Relaxed structures from a DFT study of SiMe3(NHSiMe3) adsorbed on amorphous Al2O3 with 7.2 OH per nm²

They can include metastable forms and reference structures, such as a clean host or a free molecule. Learned potentials proposed many of the starting structures, and made any amorphous part.

A slab (Al72C6H47NO122Si2), relaxed in r2SCAN+rVV10 with the first 104 atoms held:
250
Lattice="14.9465 0 0 -0.4733 14.8365 0 0 0 36" pbc="T T F"
H 10.179 3.767 5
H 2.469 11.185 5
H 1.038 0.044 5.199
H 8.275 7.462 5.199
H 3.041 3.541 5.731
H 10.277 10.959 5.731
O 0.355 0.411 5.761
O 10.582 3.503 5.829
O 7.592 7.829 5.761
O 2.872 10.921 5.829
H 12.92 3.476 6.071
H 5.21 10.895 6.071
O 3.419 3.941 6.52
O 10.655 11.36 6.52
H 5.532 0.909 6.611
H 12.769 8.327 6.611
O 12.959 4.206 6.703
H 6.51 6.627 6.696
O 5.249 11.624 6.703
H 13.746 14.045 6.696
O 0.907 3.279 6.923
O 9.609 5.759 6.856
O 8.144 10.697 6.923
O 1.899 13.177 6.856
O 2.869 1.349 7.008
O 5.553 1.782 7.013
O 10.105 8.767 7.008
O 12.79 9.2 7.013
O 9.796 0.95 7.106
Al 0.861 1.464 7.097
Al 9.611 2.621 7.104
O 7.967 3.343 7.13
Al 11.228 4.802 7.081
O 2.086 8.368 7.106
Al 8.097 8.883 7.097
Al 1.901 10.039 7.104
O 0.257 10.761 7.13
Al 3.518 12.22 7.081
O 6.423 5.827 7.281
O 13.659 13.245 7.281
Al 8.091 5.105 7.485
Al 0.382 12.523 7.485
Al 4.02 2.601 7.626
O 11.853 6.381 7.639
Al 11.257 10.019 7.626
O 4.143 13.8 7.639
O 14.057 1.818 7.656
O 6.348 9.236 7.656
Al 2.06 4.405 7.78
Al 10.14 7.227 7.85
Al 9.296 11.824 7.78
Al 2.43 14.646 7.85
Al 14.329 3.701 7.858
Al 6.62 11.12 7.858
O 3.364 5.818 8.201
O 10.601 13.236 8.201
Al 6.812 2.434 8.336
O 10.482 3.667 8.326
Al 14.049 9.853 8.336
O 2.772 11.086 8.326
Al 10.332 0.011 8.432
O 1.192 0.202 8.424
Al 2.622 7.429 8.432
O 8.428 7.62 8.424
O 5.396 3.583 8.509
O 0.506 5.039 8.528
Al 5.085 5.312 8.5
O 12.633 11.001 8.509
O 7.743 12.458 8.528
Al 12.322 12.73 8.5
O 2.82 3.28 8.972
O 10.057 10.698 8.972
Al 12.64 7.015 9.114
Al 4.93 14.433 9.114
O 6.635 0.832 9.174
Al 13.199 1.683 9.16
O 8.344 5.219 9.245
O 13.872 8.251 9.174
Al 5.489 9.102 9.16
O 0.634 12.637 9.245
O 11.574 0.961 9.329
O 3.864 8.38 9.329
O 13.266 3.426 9.36
O 5.556 10.844 9.36
O 3.74 0.205 9.503
O 10.977 7.623 9.503
O 8.234 2.634 9.619
O 0.524 10.053 9.619
Al 7.493 6.851 9.739
O 1.411 7.275 9.674
Al -0.216 14.27 9.739
O 8.648 14.694 9.674
Al 9.451 3.925 9.782
Al 1.741 11.344 9.782
O 5.783 6.028 9.955
O 13.02 13.446 9.955
O 13.334 5.786 10.122
O 5.624 13.205 10.122
Al 0.323 5.853 10.183
Al 7.559 13.271 10.183
O 14.385 0.993 10.252
O 6.675 8.411 10.252
Al 7.978 1.094 10.604
Al 0.268 8.512 10.604
Al 2.663 3.557 10.641
Al 9.896 10.972 10.642
Al 12.511 4.326 10.701
Al 4.805 11.747 10.705
O 10.705 4.464 10.954
O 3 11.883 10.95
Al 2.94 0.413 11.087
Al 11.049 0.92 11.083
Al 10.175 7.829 11.087
Al 3.341 8.342 11.082
O 1.128 4.374 11.197
O 8.617 6.933 11.219
O 8.36 11.797 11.193
O 0.91 14.357 11.212
O 4.007 4.339 11.501
O 11.238 11.758 11.5
O 9.549 1.7 11.569
O 2.83 2.104 11.578
O 0.144 6.92 11.619
O 1.841 9.12 11.568
O 10.053 9.517 11.575
O 7.383 14.339 11.621
O 12.358 2.05 11.657
Al 5.185 5.752 11.685
O 4.656 9.465 11.661
Al 12.425 13.168 11.691
O 6.632 1.697 11.757
O 13.873 9.114 11.769
Al 13.95 1.242 11.897
Al 6.247 8.658 11.897
O 3.725 6.922 12.058
O 10.966 14.342 12.067
O 11.376 7.193 12.182
O 3.671 14.606 12.173
O 6.642 4.77 12.329
O 13.881 12.188 12.327
O 12.7 4.535 12.511
O 6.23 7.068 12.533
O 4.998 11.954 12.516
O 13.474 14.489 12.536
Al 7.816 6.289 12.72
Al 0.118 13.717 12.719
Al 5.425 0.783 12.771
Al 6.649 3.107 12.822
Al 10.839 4.866 12.809
Al 12.66 8.206 12.781
Al 13.885 10.529 12.833
Al 3.133 12.296 12.806
Al 0.686 3.834 12.879
Al 7.916 11.265 12.874
O 14.475 2.517 12.957
Al 3.665 3.421 13.038
O 6.786 9.923 12.962
Al 10.908 10.851 13.044
Al 9.484 2.054 13.312
O 9.11 5.161 13.343
Al 0.34 6.877 13.323
Al 1.774 9.479 13.311
O 1.402 12.58 13.329
Al 7.581 14.297 13.325
O 5.063 2.451 13.496
Al 12.56 2.797 13.46
O 10.799 3.174 13.536
O 12.298 9.871 13.499
Al 4.845 10.215 13.451
O 3.087 10.602 13.53
H 0.986 11.678 13.646
H 8.694 4.261 13.669
O 8.07 2.913 13.8
O 2.056 3.105 13.791
O 0.113 5.202 13.806
O 0.364 10.341 13.804
O 9.291 10.544 13.785
O 7.346 12.625 13.815
O 1.342 0.042 13.94
O 9.505 0.333 13.882
O 3.914 5.088 13.907
Al 3.497 6.984 13.926
O 13.626 7.216 13.917
O 1.784 7.754 13.877
O 11.204 12.499 13.907
Al 10.749 14.4 13.942
O 5.921 14.648 13.914
O 8.553 7.45 13.955
Al 13.168 5.436 14.091
Al 5.46 12.859 14.127
O 12.321 1.103 14.176
O 4.594 8.517 14.162
O 11.393 5.754 14.34
O 3.682 13.18 14.333
Al 8.765 9.063 14.649
Al 1.564 1.628 14.69
O 13.113 3.798 14.944
H 3.961 5.021 14.877
Al 9.881 6.528 14.869
O 5.399 11.191 14.934
H 11.262 12.44 14.877
Al 2.18 13.962 14.89
H 12.78 0.949 15.011
H 4.858 8.424 15.086
H 13.915 3.401 15.344
H 5.972 4.174 15.293
O 10.286 8.315 15.339
O 3.045 0.875 15.418
H 6.199 10.811 15.352
O 3.577 6.721 15.7
O 10.836 14.067 15.691
O 0.295 2.158 15.759
O 7.588 9.614 15.801
H 3.779 1.189 15.998
H 10.9 8.628 16.002
H 5.95 1.617 16.163
H 2.822 3.67 16.241
H 2.933 7.178 16.241
C 6.045 4.458 16.344
O 9.246 5.838 16.31
O 1.531 13.257 16.317
H 10.4 14.647 16.313
H 5.703 5.493 16.434
H 1.526 12.308 16.435
H 6.421 13.856 16.44
H 4.694 13.345 16.472
H 0.258 1.788 16.643
H 7.104 4.436 16.608
H 9.62 5.013 16.616
H 7.414 9.074 16.573
N 5.342 1.67 16.978
C 5.551 13.654 17.075
C 3.193 3.684 17.269
Si 5.026 3.344 17.434
H 2.957 4.672 17.669
H 5.809 12.812 17.721
H 2.616 2.943 17.831
Si 5.59 0.331 18.086
H 2.735 14.557 18.313
H 7.906 0.933 18.753
C 3.992 0.05 19.002
C 5.474 3.689 19.217
C 7.005 0.607 19.28
H 6.547 3.588 19.392
H 5.199 4.722 19.446
H 3.647 0.954 19.509
H 3.638 14.112 19.764
H 6.771 14.506 19.79
H 4.95 3.048 19.928
H 6.779 1.349 20.045

A slab (Al72C6H47NO122Si2), relaxed in r2SCAN+rVV10 with the first 104 atoms held:
250
Lattice="14.9465 0 0 -0.4733 14.8365 0 0 0 36" pbc="T T F"
H 10.179 3.767 5
H 2.469 11.185 5
H 1.038 0.044 5.199
H 8.275 7.462 5.199
H 3.041 3.541 5.731
H 10.277 10.959 5.731
O 0.355 0.411 5.761
O 10.582 3.503 5.829
O 7.592 7.829 5.761
O 2.872 10.921 5.829
H 12.92 3.476 6.071
H 5.21 10.895 6.071
O 3.419 3.941 6.52
O 10.655 11.36 6.52
H 5.532 0.909 6.611
H 12.769 8.327 6.611
O 12.959 4.206 6.703
H 6.51 6.627 6.696
O 5.249 11.624 6.703
H 13.746 14.045 6.696
O 0.907 3.279 6.923
O 9.609 5.759 6.856
O 8.144 10.697 6.923
O 1.899 13.177 6.856
O 2.869 1.349 7.008
O 5.553 1.782 7.013
O 10.105 8.767 7.008
O 12.79 9.2 7.013
O 9.796 0.95 7.106
Al 0.861 1.464 7.097
Al 9.611 2.621 7.104
O 7.967 3.343 7.13
Al 11.228 4.802 7.081
O 2.086 8.368 7.106
Al 8.097 8.883 7.097
Al 1.901 10.039 7.104
O 0.257 10.761 7.13
Al 3.518 12.22 7.081
O 6.423 5.827 7.281
O 13.659 13.245 7.281
Al 8.091 5.105 7.485
Al 0.382 12.523 7.485
Al 4.02 2.601 7.626
O 11.853 6.381 7.639
Al 11.257 10.019 7.626
O 4.143 13.8 7.639
O 14.057 1.818 7.656
O 6.348 9.236 7.656
Al 2.06 4.405 7.78
Al 10.14 7.227 7.85
Al 9.296 11.824 7.78
Al 2.43 14.646 7.85
Al 14.329 3.701 7.858
Al 6.62 11.12 7.858
O 3.364 5.818 8.201
O 10.601 13.236 8.201
Al 6.812 2.434 8.336
O 10.482 3.667 8.326
Al 14.049 9.853 8.336
O 2.772 11.086 8.326
Al 10.332 0.011 8.432
O 1.192 0.202 8.424
Al 2.622 7.429 8.432
O 8.428 7.62 8.424
O 5.396 3.583 8.509
O 0.506 5.039 8.528
Al 5.085 5.312 8.5
O 12.633 11.001 8.509
O 7.743 12.458 8.528
Al 12.322 12.73 8.5
O 2.82 3.28 8.972
O 10.057 10.698 8.972
Al 12.64 7.015 9.114
Al 4.93 14.433 9.114
O 6.635 0.832 9.174
Al 13.199 1.683 9.16
O 8.344 5.219 9.245
O 13.872 8.251 9.174
Al 5.489 9.102 9.16
O 0.634 12.637 9.245
O 11.574 0.961 9.329
O 3.864 8.38 9.329
O 13.266 3.426 9.36
O 5.556 10.844 9.36
O 3.74 0.205 9.503
O 10.977 7.623 9.503
O 8.234 2.634 9.619
O 0.524 10.053 9.619
Al 7.493 6.851 9.739
O 1.411 7.275 9.674
Al -0.216 14.27 9.739
O 8.648 14.694 9.674
Al 9.451 3.925 9.782
Al 1.741 11.344 9.782
O 5.783 6.028 9.955
O 13.02 13.446 9.955
O 13.334 5.786 10.122
O 5.624 13.205 10.122
Al 0.323 5.853 10.183
Al 7.559 13.271 10.183
O 14.385 0.993 10.252
O 6.675 8.411 10.252
Al 7.978 1.094 10.604
Al 0.268 8.512 10.604
Al 2.668 3.559 10.642
Al 9.895 10.972 10.642
Al 12.51 4.329 10.7
Al 4.803 11.749 10.703
O 10.703 4.466 10.954
O 2.999 11.882 10.952
Al 2.941 0.413 11.089
Al 11.049 0.918 11.081
Al 10.177 7.831 11.088
Al 3.343 8.336 11.085
O 1.132 4.376 11.195
O 8.619 6.933 11.22
O 8.358 11.794 11.192
O 0.91 14.357 11.211
O 4.011 4.34 11.507
O 11.238 11.758 11.497
O 9.549 1.702 11.566
O 2.831 2.105 11.578
O 0.141 6.92 11.615
O 1.845 9.125 11.56
O 10.049 9.518 11.575
O 7.383 14.339 11.621
O 12.358 2.043 11.662
Al 5.194 5.753 11.69
O 4.656 9.453 11.675
Al 12.424 13.169 11.688
O 6.635 1.694 11.766
O 13.881 9.115 11.772
Al 13.953 1.24 11.897
Al 6.253 8.657 11.899
O 3.729 6.918 12.068
O 10.961 14.338 12.062
O 11.385 7.197 12.172
O 3.67 14.606 12.178
O 6.646 4.767 12.336
O 13.885 12.191 12.316
O 12.701 4.53 12.508
O 6.244 7.07 12.542
O 4.994 11.948 12.514
O 13.469 14.487 12.533
Al 7.835 6.303 12.736
Al 0.113 13.713 12.714
Al 5.424 0.781 12.782
Al 6.644 3.105 12.828
Al 10.838 4.874 12.812
Al 12.662 8.209 12.782
Al 13.886 10.535 12.828
Al 3.132 12.29 12.811
Al 0.684 3.838 12.874
Al 7.918 11.259 12.873
O 14.482 2.512 12.957
Al 3.659 3.42 13.043
O 6.78 9.922 12.969
Al 10.913 10.856 13.045
Al 9.487 2.05 13.307
Al 0.332 6.881 13.317
Al 1.77 9.486 13.301
O 1.405 12.585 13.332
Al 7.577 14.292 13.326
O 9.107 5.156 13.354
O 5.06 2.451 13.496
Al 12.557 2.796 13.456
O 10.793 3.179 13.533
O 12.302 9.876 13.492
Al 4.845 10.199 13.467
O 3.09 10.597 13.536
H 8.7 4.263 13.661
H 0.981 11.677 13.653
O 8.063 2.893 13.819
O 2.047 3.106 13.791
O 0.112 5.206 13.8
O 0.369 10.361 13.797
O 9.296 10.551 13.784
O 7.344 12.619 13.808
O 1.329 0.042 13.932
O 9.502 0.329 13.875
O 3.893 5.079 13.923
Al 3.467 6.976 13.935
O 13.625 7.219 13.917
O 1.767 7.768 13.858
O 11.217 12.502 13.903
Al 10.749 14.396 13.934
O 5.918 14.635 13.919
O 8.612 7.459 13.955
Al 13.173 5.435 14.09
Al 5.455 12.852 14.101
O 12.306 1.102 14.173
O 4.581 8.497 14.194
O 11.404 5.764 14.325
O 3.682 13.175 14.346
Al 1.524 1.632 14.67
Al 8.795 9.07 14.661
O 13.114 3.795 14.934
H 3.878 4.997 14.892
Al 9.94 6.565 14.923
O 5.404 11.202 14.945
H 11.268 12.452 14.875
Al 2.159 13.938 14.879
H 6.351 5.141 14.984
H 12.617 0.996 15.082
H 4.843 8.42 15.12
O 3.016 0.876 15.393
H 13.909 3.399 15.352
O 10.332 8.358 15.351
H 6.211 10.821 15.351
O 3.411 6.699 15.705
O 10.833 14.081 15.687
O 0.317 2.189 15.788
O 7.602 9.611 15.799
H 8.08 3.137 15.892
H 5.147 2.502 16.005
C 6.337 5.501 16.019
H 3.613 1.212 16.067
H 10.845 2.343 16.134
H 7.172 6.192 16.146
H 10.875 8.651 16.083
H 5.396 6.033 16.172
H 2.732 7.165 16.194
H 8.475 0.2 16.319
O 1.456 13.255 16.285
H 10.279 14.58 16.286
O 9.427 5.984 16.442
H 1.589 12.335 16.508
H 0.16 1.685 16.588
H 9.154 5.075 16.623
H 7.434 9.084 16.582
N 8.013 3.3 16.9
C 5.065 2.925 17.011
H 4.103 3.439 17.106
C 10.754 2.383 17.223
Si 6.513 4.109 17.241
C 8.425 0.402 17.393
H 11.123 3.367 17.522
H 11.422 1.627 17.648
H 7.386 0.255 17.703
H 5.096 2.111 17.741
Si 8.981 2.155 17.773
H 8.557 14.485 17.905
C 6.495 4.823 18.963
H 5.605 5.449 19.075
H 7.37 5.457 19.123
C 8.851 2.441 19.611
H 6.47 4.07 19.75
H 9.073 3.476 19.879
H 7.863 2.193 20.002
H 9.573 1.802 20.126

A slab (Al72C6H47NO122Si2), relaxed in r2SCAN+rVV10 with the first 104 atoms held:
250
Lattice="14.9465 0 0 -0.4733 14.8365 0 0 0 36" pbc="T T F"
H 10.179 3.767 5
H 2.469 11.185 5
H 1.038 0.044 5.199
H 8.275 7.462 5.199
H 3.041 3.541 5.731
H 10.277 10.959 5.731
O 0.355 0.411 5.761
O 10.582 3.503 5.829
O 7.592 7.829 5.761
O 2.872 10.921 5.829
H 12.92 3.476 6.071
H 5.21 10.895 6.071
O 3.419 3.941 6.52
O 10.655 11.36 6.52
H 5.532 0.909 6.611
H 12.769 8.327 6.611
O 12.959 4.206 6.703
H 6.51 6.627 6.696
O 5.249 11.624 6.703
H 13.746 14.045 6.696
O 0.907 3.279 6.923
O 9.609 5.759 6.856
O 8.144 10.697 6.923
O 1.899 13.177 6.856
O 2.869 1.349 7.008
O 5.553 1.782 7.013
O 10.105 8.767 7.008
O 12.79 9.2 7.013
O 9.796 0.95 7.106
Al 0.861 1.464 7.097
Al 9.611 2.621 7.104
O 7.967 3.343 7.13
Al 11.228 4.802 7.081
O 2.086 8.368 7.106
Al 8.097 8.883 7.097
Al 1.901 10.039 7.104
O 0.257 10.761 7.13
Al 3.518 12.22 7.081
O 6.423 5.827 7.281
O 13.659 13.245 7.281
Al 8.091 5.105 7.485
Al 0.382 12.523 7.485
Al 4.02 2.601 7.626
O 11.853 6.381 7.639
Al 11.257 10.019 7.626
O 4.143 13.8 7.639
O 14.057 1.818 7.656
O 6.348 9.236 7.656
Al 2.06 4.405 7.78
Al 10.14 7.227 7.85
Al 9.296 11.824 7.78
Al 2.43 14.646 7.85
Al 14.329 3.701 7.858
Al 6.62 11.12 7.858
O 3.364 5.818 8.201
O 10.601 13.236 8.201
Al 6.812 2.434 8.336
O 10.482 3.667 8.326
Al 14.049 9.853 8.336
O 2.772 11.086 8.326
Al 10.332 0.011 8.432
O 1.192 0.202 8.424
Al 2.622 7.429 8.432
O 8.428 7.62 8.424
O 5.396 3.583 8.509
O 0.506 5.039 8.528
Al 5.085 5.312 8.5
O 12.633 11.001 8.509
O 7.743 12.458 8.528
Al 12.322 12.73 8.5
O 2.82 3.28 8.972
O 10.057 10.698 8.972
Al 12.64 7.015 9.114
Al 4.93 14.433 9.114
O 6.635 0.832 9.174
Al 13.199 1.683 9.16
O 8.344 5.219 9.245
O 13.872 8.251 9.174
Al 5.489 9.102 9.16
O 0.634 12.637 9.245
O 11.574 0.961 9.329
O 3.864 8.38 9.329
O 13.266 3.426 9.36
O 5.556 10.844 9.36
O 3.74 0.205 9.503
O 10.977 7.623 9.503
O 8.234 2.634 9.619
O 0.524 10.053 9.619
Al 7.493 6.851 9.739
O 1.411 7.275 9.674
Al -0.216 14.27 9.739
O 8.648 14.694 9.674
Al 9.451 3.925 9.782
Al 1.741 11.344 9.782
O 5.783 6.028 9.955
O 13.02 13.446 9.955
O 13.334 5.786 10.122
O 5.624 13.205 10.122
Al 0.323 5.853 10.183
Al 7.559 13.271 10.183
O 14.385 0.993 10.252
O 6.675 8.411 10.252
Al 7.978 1.094 10.604
Al 0.268 8.512 10.604
Al 2.664 3.556 10.641
Al 9.901 10.976 10.642
Al 12.507 4.331 10.703
Al 4.803 11.745 10.702
O 10.704 4.452 10.954
O 2.998 11.879 10.954
Al 2.941 0.414 11.089
Al 11.055 0.912 11.08
Al 10.181 7.834 11.09
Al 3.339 8.336 11.084
O 1.13 4.375 11.193
O 8.615 6.96 11.211
O 8.364 11.796 11.195
O 0.911 14.355 11.212
O 4.014 4.333 11.499
O 11.243 11.759 11.504
O 9.552 1.701 11.564
O 2.827 2.104 11.579
O 0.147 6.919 11.62
O 1.841 9.119 11.569
O 10.065 9.525 11.579
O 7.38 14.339 11.619
O 12.359 2.033 11.67
Al 5.188 5.758 11.685
O 4.652 9.452 11.668
Al 12.425 13.165 11.69
O 6.673 1.689 11.802
O 13.878 9.114 11.773
Al 13.956 1.237 11.898
Al 6.25 8.649 11.899
O 3.718 6.913 12.063
O 10.952 14.334 12.07
O 11.383 7.202 12.181
O 3.681 14.62 12.172
O 6.657 4.77 12.301
O 13.884 12.187 12.325
O 12.699 4.522 12.512
O 6.231 7.056 12.524
O 4.991 11.949 12.511
O 13.467 14.483 12.531
Al 7.844 6.298 12.725
Al 0.112 13.709 12.716
Al 5.429 0.775 12.794
Al 6.608 3.131 12.787
Al 10.816 4.873 12.824
Al 12.664 8.205 12.79
Al 13.888 10.529 12.836
Al 3.129 12.27 12.813
Al 0.681 3.839 12.872
Al 7.925 11.246 12.875
O 14.489 2.506 12.959
Al 3.663 3.429 13.042
O 6.767 9.931 12.953
Al 10.907 10.839 13.044
Al 9.523 2.041 13.294
Al 0.342 6.876 13.325
Al 1.776 9.471 13.313
O 1.404 12.579 13.334
Al 7.576 14.28 13.322
O 9.154 5.251 13.355
O 5.068 2.455 13.489
Al 12.562 2.795 13.461
O 10.797 3.172 13.549
O 12.304 9.873 13.505
Al 4.855 10.203 13.461
O 3.094 10.587 13.54
H 0.982 11.671 13.657
O 8.092 2.99 13.785
O 2.055 3.123 13.787
H 8.498 3.942 13.815
O 0.111 5.201 13.803
O 0.374 10.35 13.801
O 9.296 10.533 13.791
O 7.346 12.612 13.802
O 1.327 0.042 13.929
O 9.478 0.346 13.877
O 3.984 5.073 13.905
Al 3.503 6.974 13.931
O 13.634 7.218 13.921
O 1.79 7.749 13.878
O 11.194 12.499 13.916
Al 10.739 14.39 13.941
O 5.924 14.633 13.929
O 8.457 7.481 14.001
Al 13.166 5.433 14.095
Al 5.455 12.844 14.098
O 12.302 1.094 14.178
O 4.6 8.507 14.183
O 3.683 13.172 14.336
O 11.416 5.745 14.358
Al 1.544 1.637 14.659
Al 8.774 9.065 14.696
Al 9.817 6.454 14.777
O 13.125 3.781 14.943
H 4.034 5.015 14.876
O 5.412 11.203 14.944
H 11.231 12.432 14.887
Al 2.165 13.944 14.867
H 12.615 0.99 15.085
H 4.91 8.404 15.092
O 3.051 0.881 15.345
H 13.93 3.391 15.345
O 10.28 8.253 15.312
H 6.23 10.825 15.339
O 3.571 6.649 15.686
O 10.777 14.095 15.695
O 0.346 2.188 15.789
O 7.614 9.704 15.819
H 5.616 2.13 15.937
H 10.977 8.541 15.901
H 3.716 1.196 15.967
H 8.808 2.448 16.189
O 9.232 5.708 16.242
H 3.021 7.147 16.291
O 1.465 13.276 16.282
H 10.241 14.631 16.279
H 7.29 9.117 16.508
H 1.624 12.37 16.537
H 0.207 1.687 16.594
H 6.044 7.073 16.626
H 9.871 5.125 16.657
H 8.54 0.899 17.001
C 5.56 1.917 17.008
H 7.754 4.765 17.093
H 5.52 0.833 17.153
C 8.614 1.979 17.157
H 4.645 2.364 17.413
H 7.541 7.372 17.542
C 6.464 7.197 17.628
N 7.052 4.379 17.731
H 9.473 2.173 17.805
H 3.937 5.129 17.767
Si 7.039 2.671 17.9
H 5.988 8.052 18.114
Si 6.218 5.615 18.602
C 4.403 5.19 18.753
H 4.253 4.238 19.269
H 3.87 5.952 19.328
C 6.904 2.165 19.696
H 6.889 1.077 19.794
H 5.989 2.545 20.158
H 7.749 2.543 20.276
C 6.913 5.868 20.323
H 7.98 6.101 20.28
H 6.411 6.691 20.838
H 6.794 4.973 20.938

A slab (Al72C6H47NO122Si2), relaxed in r2SCAN+rVV10 with the first 104 atoms held:
250
Lattice="14.9465 0 0 -0.4733 14.8365 0 0 0 36" pbc="T T F"
H 10.179 3.767 5
H 2.469 11.185 5
H 1.038 0.044 5.199
H 8.275 7.462 5.199
H 3.041 3.541 5.731
H 10.277 10.959 5.731
O 0.355 0.411 5.761
O 10.582 3.503 5.829
O 7.592 7.829 5.761
O 2.872 10.921 5.829
H 12.92 3.476 6.071
H 5.21 10.895 6.071
O 3.419 3.941 6.52
O 10.655 11.36 6.52
H 5.532 0.909 6.611
H 12.769 8.327 6.611
O 12.959 4.206 6.703
H 6.51 6.627 6.696
O 5.249 11.624 6.703
H 13.746 14.045 6.696
O 0.907 3.279 6.923
O 9.609 5.759 6.856
O 8.144 10.697 6.923
O 1.899 13.177 6.856
O 2.869 1.349 7.008
O 5.553 1.782 7.013
O 10.105 8.767 7.008
O 12.79 9.2 7.013
O 9.796 0.95 7.106
Al 0.861 1.464 7.097
Al 9.611 2.621 7.104
O 7.967 3.343 7.13
Al 11.228 4.802 7.081
O 2.086 8.368 7.106
Al 8.097 8.883 7.097
Al 1.901 10.039 7.104
O 0.257 10.761 7.13
Al 3.518 12.22 7.081
O 6.423 5.827 7.281
O 13.659 13.245 7.281
Al 8.091 5.105 7.485
Al 0.382 12.523 7.485
Al 4.02 2.601 7.626
O 11.853 6.381 7.639
Al 11.257 10.019 7.626
O 4.143 13.8 7.639
O 14.057 1.818 7.656
O 6.348 9.236 7.656
Al 2.06 4.405 7.78
Al 10.14 7.227 7.85
Al 9.296 11.824 7.78
Al 2.43 14.646 7.85
Al 14.329 3.701 7.858
Al 6.62 11.12 7.858
O 3.364 5.818 8.201
O 10.601 13.236 8.201
Al 6.812 2.434 8.336
O 10.482 3.667 8.326
Al 14.049 9.853 8.336
O 2.772 11.086 8.326
Al 10.332 0.011 8.432
O 1.192 0.202 8.424
Al 2.622 7.429 8.432
O 8.428 7.62 8.424
O 5.396 3.583 8.509
O 0.506 5.039 8.528
Al 5.085 5.312 8.5
O 12.633 11.001 8.509
O 7.743 12.458 8.528
Al 12.322 12.73 8.5
O 2.82 3.28 8.972
O 10.057 10.698 8.972
Al 12.64 7.015 9.114
Al 4.93 14.433 9.114
O 6.635 0.832 9.174
Al 13.199 1.683 9.16
O 8.344 5.219 9.245
O 13.872 8.251 9.174
Al 5.489 9.102 9.16
O 0.634 12.637 9.245
O 11.574 0.961 9.329
O 3.864 8.38 9.329
O 13.266 3.426 9.36
O 5.556 10.844 9.36
O 3.74 0.205 9.503
O 10.977 7.623 9.503
O 8.234 2.634 9.619
O 0.524 10.053 9.619
Al 7.493 6.851 9.739
O 1.411 7.275 9.674
Al -0.216 14.27 9.739
O 8.648 14.694 9.674
Al 9.451 3.925 9.782
Al 1.741 11.344 9.782
O 5.783 6.028 9.955
O 13.02 13.446 9.955
O 13.334 5.786 10.122
O 5.624 13.205 10.122
Al 0.323 5.853 10.183
Al 7.559 13.271 10.183
O 14.385 0.993 10.252
O 6.675 8.411 10.252
Al 7.978 1.094 10.604
Al 0.268 8.512 10.604
Al 2.663 3.534 10.644
Al 9.886 10.98 10.645
Al 12.51 4.326 10.699
Al 4.809 11.744 10.71
O 3.002 11.911 10.938
O 10.704 4.462 10.955
Al 2.934 0.387 11.085
Al 11.051 0.927 11.079
Al 10.178 7.837 11.089
Al 3.341 8.338 11.077
O 1.131 4.372 11.187
O 8.624 6.927 11.21
O 8.357 11.814 11.211
O 0.903 14.349 11.208
O 4.007 4.323 11.501
O 11.239 11.765 11.497
O 9.546 1.7 11.568
O 2.84 2.075 11.576
O 0.142 6.921 11.62
O 1.847 9.124 11.566
O 4.659 9.451 11.646
O 10.056 9.527 11.583
O 7.377 14.338 11.63
O 12.362 2.061 11.652
Al 5.184 5.741 11.685
Al 12.425 13.173 11.683
O 6.599 1.674 11.758
O 13.892 9.126 11.784
Al 13.952 1.25 11.897
Al 6.247 8.649 11.9
O 3.72 6.909 12.048
O 10.966 14.347 12.055
O 11.388 7.216 12.178
O 3.628 14.531 12.21
O 6.631 4.742 12.331
O 13.899 12.203 12.328
O 12.696 4.536 12.511
O 6.233 7.051 12.526
O 5.029 11.94 12.501
O 13.463 14.493 12.527
Al 7.818 6.274 12.702
Al 0.108 13.723 12.711
Al 5.422 0.723 12.771
Al 6.629 3.079 12.835
Al 10.829 4.85 12.809
Al 12.663 8.228 12.785
Al 13.907 10.546 12.842
Al 3.236 12.399 12.8
Al 0.68 3.863 12.866
Al 7.881 11.298 12.897
O 14.489 2.526 12.957
Al 3.678 3.436 13.045
O 6.81 9.909 12.951
Al 10.902 10.857 13.039
Al 9.482 2.039 13.312
O 9.099 5.142 13.335
Al 0.341 6.904 13.325
Al 1.803 9.517 13.304
Al 7.553 14.275 13.335
Al 4.85 10.264 13.397
O 1.451 12.655 13.371
O 5.035 2.403 13.52
Al 12.562 2.808 13.457
O 10.794 3.166 13.537
O 12.308 9.897 13.499
O 3.097 10.662 13.508
H 8.682 4.242 13.652
H 1.058 11.734 13.66
O 8.062 2.891 13.796
O 2.058 3.146 13.772
O 0.109 5.224 13.8
O 0.396 10.389 13.803
O 9.283 10.569 13.788
O 1.296 0.087 13.911
O 9.503 0.313 13.874
O 3.979 5.086 13.905
Al 3.507 7.001 13.911
O 13.623 7.233 13.923
O 8.573 7.451 13.905
O 1.791 7.779 13.874
O 11.198 12.513 13.903
O 7.356 12.631 13.914
Al 10.758 14.408 13.92
O 5.917 14.661 13.96
Al 13.163 5.453 14.083
O 4.58 8.54 14.12
O 12.328 1.116 14.151
O 11.382 5.753 14.329
O 3.7 13.192 14.422
Al 1.531 1.668 14.637
Al 8.767 9.06 14.598
Al 5.499 12.913 14.572
Al 2.14 13.977 14.825
O 13.114 3.812 14.94
H 4.018 5.054 14.878
Al 9.876 6.537 14.855
O 5.443 11.091 14.934
H 11.28 12.454 14.871
H 12.723 0.958 15.018
H 4.833 8.472 15.049
O 3.063 0.927 15.342
H 3.926 1.35 15.317
H 13.916 3.425 15.348
O 10.291 8.32 15.304
H 6.238 10.655 15.31
H 7.81 0.974 15.676
O 3.607 6.715 15.678
O 10.92 14.128 15.682
O 0.342 2.208 15.782
O 7.593 9.52 15.801
H 2.979 11.291 15.885
H 10.869 8.629 16.002
H 8.699 12.837 16.02
H 2.956 7.128 16.243
O 9.185 5.906 16.294
O 1.44 13.458 16.312
H 10.411 14.672 16.281
H 7.358 8.822 16.417
H 1.156 12.554 16.439
H 9.323 4.995 16.546
H 0.242 1.719 16.6
N 5.475 13.322 16.617
H 4.835 14.12 16.567
H 3.753 9.97 16.742
C 7.726 0.871 16.753
C 3.319 10.965 16.863
H 6.903 1.518 17.076
C 8.354 12.783 17.052
H 8.636 1.281 17.203
H 8.046 11.752 17.233
Si 6.981 13.981 17.402
H 2.458 10.88 17.535
H 6.303 10.361 17.733
Si 4.558 12.107 17.671
H 9.211 12.995 17.695
H 2.817 13.679 18.359
C 5.792 10.964 18.485
C 3.612 13.151 18.894
H 5.21 10.279 19.109
H 6.55 11.423 19.116
C 6.819 14.256 19.249
H 4.211 13.869 19.45
H 6.588 0.223 19.472
H 3.126 12.491 19.619
H 7.803 14.596 19.59
H 6.549 13.391 19.85
